Relaxed structures from a DFT study of SiH adsorbed on Mo/Si-terminated tetragonal MoSi2(110)

They can include metastable forms and reference structures, such as a clean host or a free molecule. Learned potentials proposed many of the starting structures, and made any amorphous part.

A slab (HMo28Si57), relaxed in rev-vdW-DF2 with the first 42 atoms held:
86
Lattice="12.0174 0 0 -6.0044 10.4182 0 0 0 22.5" pbc="T T F"
Si 10.746 0.245 6
Mo 8.155 0.744 6
Si 5.564 1.243 6
Si 3.021 1.733 6
Mo 0.43 2.232 6
Si 9.857 2.732 6
Si 7.314 3.222 6
Mo 4.723 3.721 6
Si 2.132 4.22 6
Si -0.411 4.71 6
Mo -3.002 5.209 6
Si 6.424 5.708 6
Si 3.881 6.198 6
Mo 1.29 6.697 6
Si -1.301 7.197 6
Si -3.844 7.686 6
Mo 5.583 8.186 6
Si 2.992 8.685 6
Si 0.449 9.175 6
Mo -2.142 9.674 6
Si -4.733 10.173 6
Mo 0 0 8.274
Si 9.426 0.499 8.274
Si 6.884 0.989 8.274
Mo 4.293 1.488 8.274
Si 1.702 1.988 8.274
Si -0.841 2.477 8.274
Mo 8.585 2.977 8.274
Si 5.994 3.476 8.274
Si 3.451 3.966 8.274
Mo 0.86 4.465 8.274
Si -1.731 4.964 8.274
Si 7.744 5.454 8.274
Mo 5.153 5.953 8.274
Si 2.562 6.452 8.274
Si 0.019 6.942 8.274
Mo -2.572 7.441 8.274
Si 6.854 7.941 8.274
Si 4.312 8.431 8.274
Mo 1.721 8.93 8.274
Si -0.871 9.429 8.274
Si -3.413 9.919 8.274
Mo 8.151 0.751 10.51
Mo 0.431 2.24 10.5
Mo 4.722 3.713 10.499
Mo -2.997 5.202 10.51
Mo 1.29 6.691 10.512
Si -3.823 7.681 10.536
Si 2.972 8.69 10.536
Mo -2.141 9.681 10.512
Si 10.749 0.252 10.599
Si 5.564 1.248 10.567
Si 3.015 1.735 10.562
Si 9.861 2.728 10.562
Si 7.311 3.226 10.562
Si 2.137 4.218 10.561
Si -0.411 4.705 10.567
Si 6.421 5.702 10.599
Si 3.883 6.193 10.6
Si -1.283 7.192 10.552
Mo 5.583 8.185 10.595
Si 0.433 9.18 10.552
Si -4.734 10.179 10.6
Mo 4.29 1.517 12.712
Mo 8.586 2.977 12.711
Mo 0.863 4.437 12.712
Mo -2.525 7.43 12.691
Mo 1.675 8.944 12.691
Si 9.368 0.511 12.84
Si 6.898 0.995 12.815
Si 1.671 1.964 12.796
Si -0.817 2.453 12.798
Si 5.972 3.5 12.796
Si 3.481 3.989 12.794
Si -1.745 4.96 12.817
Si 7.803 5.445 12.839
Mo 5.154 5.955 12.788
Si 0.059 6.931 12.831
Si 7.045 7.904 12.823
Si 4.123 8.472 12.823
Si -0.909 9.441 12.83
Mo 6.012 10.414 12.786
Si 2.505 6.455 12.852
Si -3.356 9.918 12.852
Si 5.581 8.173 14.524
H 5.585 8.191 16.023

A slab (HMo28Si57), relaxed in rev-vdW-DF2 with the first 42 atoms held:
86
Lattice="12.0174 0 0 -6.0044 10.4182 0 0 0 22.5" pbc="T T F"
Si 10.746 0.245 6
Mo 8.155 0.744 6
Si 5.564 1.243 6
Si 3.021 1.733 6
Mo 0.43 2.232 6
Si 9.857 2.732 6
Si 7.314 3.222 6
Mo 4.723 3.721 6
Si 2.132 4.22 6
Si -0.411 4.71 6
Mo -3.002 5.209 6
Si 6.424 5.708 6
Si 3.881 6.198 6
Mo 1.29 6.697 6
Si -1.301 7.197 6
Si -3.844 7.686 6
Mo 5.583 8.186 6
Si 2.992 8.685 6
Si 0.449 9.175 6
Mo -2.142 9.674 6
Si -4.733 10.173 6
Mo 0 0 8.274
Si 9.426 0.499 8.274
Si 6.884 0.989 8.274
Mo 4.293 1.488 8.274
Si 1.702 1.988 8.274
Si -0.841 2.477 8.274
Mo 8.585 2.977 8.274
Si 5.994 3.476 8.274
Si 3.451 3.966 8.274
Mo 0.86 4.465 8.274
Si -1.731 4.964 8.274
Si 7.744 5.454 8.274
Mo 5.153 5.953 8.274
Si 2.562 6.452 8.274
Si 0.019 6.942 8.274
Mo -2.572 7.441 8.274
Si 6.854 7.941 8.274
Si 4.312 8.431 8.274
Mo 1.721 8.93 8.274
Si -0.871 9.429 8.274
Si -3.413 9.919 8.274
Mo 8.16 0.738 10.51
Mo 0.43 2.226 10.512
Si 7.334 3.217 10.536
Si 2.113 4.226 10.536
Mo -3.001 5.217 10.512
Mo 1.286 6.705 10.51
Mo 5.585 8.194 10.5
Mo -2.143 9.667 10.5
Si 10.747 0.241 10.567
Si 5.562 1.238 10.6
Si 3.024 1.728 10.601
Si 9.874 2.728 10.552
Mo 4.723 3.722 10.595
Si -0.427 4.716 10.552
Si 6.423 5.715 10.601
Si 3.885 6.206 10.6
Si -1.3 7.202 10.567
Si -3.849 7.689 10.562
Si 2.996 8.682 10.562
Si 0.446 9.18 10.562
Si -4.727 10.172 10.562
Mo 8.632 2.966 12.691
Mo 0.815 4.479 12.691
Mo -2.574 7.471 12.712
Mo 1.722 8.931 12.711
Mo 6.017 10.391 12.712
Si 9.413 0.496 12.816
Si 6.944 0.98 12.841
Mo 4.295 1.492 12.788
Si -0.801 2.467 12.83
Si 6.184 3.439 12.822
Si 3.263 4.006 12.823
Si -1.769 4.977 12.83
Mo 5.152 5.951 12.787
Si 2.503 6.465 12.84
Si 0.034 6.949 12.816
Si 6.825 7.918 12.796
Si 4.335 8.407 12.798
Si -0.892 9.455 12.797
Si -3.382 9.944 12.796
Si 1.645 1.991 12.853
Si 7.802 5.454 12.853
Si 4.724 3.722 14.525
H 4.725 3.726 16.023

A slab (HMo28Si57), relaxed in rev-vdW-DF2 with the first 42 atoms held:
86
Lattice="12.0174 0 0 -6.0044 10.4182 0 0 0 22.5" pbc="T T F"
Si 10.746 0.245 6
Mo 8.155 0.744 6
Si 5.564 1.243 6
Si 3.021 1.733 6
Mo 0.43 2.232 6
Si 9.857 2.732 6
Si 7.314 3.222 6
Mo 4.723 3.721 6
Si 2.132 4.22 6
Si -0.411 4.71 6
Mo -3.002 5.209 6
Si 6.424 5.708 6
Si 3.881 6.198 6
Mo 1.29 6.697 6
Si -1.301 7.197 6
Si -3.844 7.686 6
Mo 5.583 8.186 6
Si 2.992 8.685 6
Si 0.449 9.175 6
Mo -2.142 9.674 6
Si -4.733 10.173 6
Mo 0 0 8.274
Si 9.426 0.499 8.274
Si 6.884 0.989 8.274
Mo 4.293 1.488 8.274
Si 1.702 1.988 8.274
Si -0.841 2.477 8.274
Mo 8.585 2.977 8.274
Si 5.994 3.476 8.274
Si 3.451 3.966 8.274
Mo 0.86 4.465 8.274
Si -1.731 4.964 8.274
Si 7.744 5.454 8.274
Mo 5.153 5.953 8.274
Si 2.562 6.452 8.274
Si 0.019 6.942 8.274
Mo -2.572 7.441 8.274
Si 6.854 7.941 8.274
Si 4.312 8.431 8.274
Mo 1.721 8.93 8.274
Si -0.871 9.429 8.274
Si -3.413 9.919 8.274
Mo 8.151 0.742 10.51
Mo 4.722 3.722 10.512
Mo -3.004 5.211 10.511
Mo 1.291 6.704 10.501
Mo 5.583 8.184 10.513
Mo -2.136 9.668 10.51
Si 10.735 0.241 10.582
Si 5.573 1.24 10.559
Si 3.024 1.728 10.565
Mo 0.429 2.223 10.583
Si 9.852 2.729 10.566
Si 7.304 3.225 10.56
Si 2.132 4.223 10.585
Si -0.409 4.714 10.582
Si 6.425 5.708 10.563
Si 3.875 6.197 10.56
Si -1.298 7.194 10.562
Si -3.848 7.686 10.57
Si 2.998 8.683 10.569
Si 0.45 9.173 10.565
Si -4.723 10.164 10.58
Mo 4.317 1.476 12.706
Mo 8.561 2.987 12.707
Mo 0.867 4.493 12.749
Mo 5.15 5.959 12.708
Mo -2.571 7.439 12.718
Mo 1.719 8.918 12.715
Si 9.381 0.506 12.826
Si 6.911 0.989 12.822
Si 5.967 3.475 12.819
Si 3.491 3.961 12.831
Si -1.767 4.973 12.82
Si 7.755 5.458 12.803
Si 2.542 6.457 12.795
Si 0.038 6.938 12.794
Si 6.822 7.951 12.823
Si 4.348 8.431 12.827
Si -0.884 9.425 12.808
Si -3.367 9.914 12.819
Mo 6.01 10.405 12.779
Si 1.79 1.994 12.886
Si -0.92 2.522 12.886
H 0.03 0.279 14.618
Si 0.381 1.975 14.787

A slab (HMo28Si57), relaxed in rev-vdW-DF2 with the first 42 atoms held:
86
Lattice="12.0174 0 0 -6.0044 10.4182 0 0 0 22.5" pbc="T T F"
Si 10.746 0.245 6
Mo 8.155 0.744 6
Si 5.564 1.243 6
Si 3.021 1.733 6
Mo 0.43 2.232 6
Si 9.857 2.732 6
Si 7.314 3.222 6
Mo 4.723 3.721 6
Si 2.132 4.22 6
Si -0.411 4.71 6
Mo -3.002 5.209 6
Si 6.424 5.708 6
Si 3.881 6.198 6
Mo 1.29 6.697 6
Si -1.301 7.197 6
Si -3.844 7.686 6
Mo 5.583 8.186 6
Si 2.992 8.685 6
Si 0.449 9.175 6
Mo -2.142 9.674 6
Si -4.733 10.173 6
Mo 0 0 8.274
Si 9.426 0.499 8.274
Si 6.884 0.989 8.274
Mo 4.293 1.488 8.274
Si 1.702 1.988 8.274
Si -0.841 2.477 8.274
Mo 8.585 2.977 8.274
Si 5.994 3.476 8.274
Si 3.451 3.966 8.274
Mo 0.86 4.465 8.274
Si -1.731 4.964 8.274
Si 7.744 5.454 8.274
Mo 5.153 5.953 8.274
Si 2.562 6.452 8.274
Si 0.019 6.942 8.274
Mo -2.572 7.441 8.274
Si 6.854 7.941 8.274
Si 4.312 8.431 8.274
Mo 1.721 8.93 8.274
Si -0.871 9.429 8.274
Si -3.413 9.919 8.274
Mo 8.155 0.744 10.505
Mo 0.427 2.235 10.543
Mo 4.717 3.723 10.521
Si -0.421 4.724 10.548
Mo 9.008 5.188 10.497
Mo 1.297 6.718 10.497
Si -1.291 7.182 10.548
Mo 5.588 8.183 10.521
Mo -2.139 9.671 10.542
Si 10.755 0.246 10.579
Si 5.555 1.242 10.579
Si 3.015 1.728 10.611
Si 9.86 2.722 10.573
Si 7.305 3.214 10.557
Si 2.132 4.242 10.557
Si 6.423 5.697 10.563
Si 3.882 6.209 10.563
Si -3.844 7.663 10.557
Si 3 8.692 10.556
Si 0.445 9.184 10.573
Si -4.727 10.178 10.611
Mo 8.561 2.941 12.708
Mo 0.826 4.554 12.692
Mo 5.153 5.953 12.711
Mo -2.537 7.352 12.692
Mo 1.745 8.965 12.708
Si 9.434 0.496 12.798
Si 6.876 0.992 12.797
Mo 4.247 1.519 12.791
Si 1.67 2.262 12.848
Si 5.955 3.451 12.823
Si 3.471 4.018 12.839
Si -1.762 4.892 12.801
Si 7.77 5.423 12.803
Si 2.536 6.483 12.803
Si 0.051 7.014 12.8
Si 6.835 7.888 12.839
Si 4.35 8.454 12.823
Si -3.381 9.644 12.849
Mo -5.959 10.387 12.792
Si -0.842 2.502 12.878
Si -0.87 9.403 12.878
Si 2.146 0.744 14.44
H 2.148 0.745 15.94

A slab (HMo28Si57), relaxed in rev-vdW-DF2 with the first 42 atoms held:
86
Lattice="12.0174 0 0 -6.0044 10.4182 0 0 0 22.5" pbc="T T F"
Si 10.746 0.245 6
Mo 8.155 0.744 6
Si 5.564 1.243 6
Si 3.021 1.733 6
Mo 0.43 2.232 6
Si 9.857 2.732 6
Si 7.314 3.222 6
Mo 4.723 3.721 6
Si 2.132 4.22 6
Si -0.411 4.71 6
Mo -3.002 5.209 6
Si 6.424 5.708 6
Si 3.881 6.198 6
Mo 1.29 6.697 6
Si -1.301 7.197 6
Si -3.844 7.686 6
Mo 5.583 8.186 6
Si 2.992 8.685 6
Si 0.449 9.175 6
Mo -2.142 9.674 6
Si -4.733 10.173 6
Mo 0 0 8.274
Si 9.426 0.499 8.274
Si 6.884 0.989 8.274
Mo 4.293 1.488 8.274
Si 1.702 1.988 8.274
Si -0.841 2.477 8.274
Mo 8.585 2.977 8.274
Si 5.994 3.476 8.274
Si 3.451 3.966 8.274
Mo 0.86 4.465 8.274
Si -1.731 4.964 8.274
Si 7.744 5.454 8.274
Mo 5.153 5.953 8.274
Si 2.562 6.452 8.274
Si 0.019 6.942 8.274
Mo -2.572 7.441 8.274
Si 6.854 7.941 8.274
Si 4.312 8.431 8.274
Mo 1.721 8.93 8.274
Si -0.871 9.429 8.274
Si -3.413 9.919 8.274
Mo 8.157 0.747 10.525
Mo 0.433 2.231 10.54
Mo 4.72 3.722 10.505
Mo 1.288 6.699 10.519
Mo 5.578 8.172 10.497
Mo -2.139 9.689 10.497
Si 10.743 0.232 10.561
Si 5.571 1.246 10.567
Si 3.02 1.74 10.57
Si 9.876 2.729 10.607
Si 7.309 3.22 10.57
Si 2.13 4.221 10.578
Si -0.416 4.707 10.605
Mo 9.016 5.202 10.555
Si 6.428 5.701 10.574
Si 3.876 6.195 10.56
Si -1.299 7.21 10.562
Si -3.849 7.695 10.55
Si 2.991 8.678 10.559
Si 0.447 9.182 10.558
Si -4.729 10.163 10.551
Mo 4.304 1.503 12.717
Mo 5.142 5.942 12.715
Mo -2.595 7.509 12.701
Mo 1.72 8.927 12.708
Mo 6.032 10.358 12.7
Si 9.415 0.454 12.831
Si 6.919 0.996 12.838
Si 1.704 1.965 12.849
Mo 8.59 2.939 12.796
Si 5.991 3.469 12.818
Si 3.469 3.966 12.806
Mo 0.854 4.482 12.758
Si 2.537 6.44 12.813
Si 0.047 6.977 12.833
Si 6.831 7.908 12.788
Si 4.333 8.414 12.795
Si -0.894 9.449 12.793
Si -3.389 9.96 12.79
Si -0.778 2.311 12.889
Si -1.733 5.182 12.884
Si 7.744 5.48 12.855
H 8.671 3.22 14.586
Si -1.514 3.677 14.622
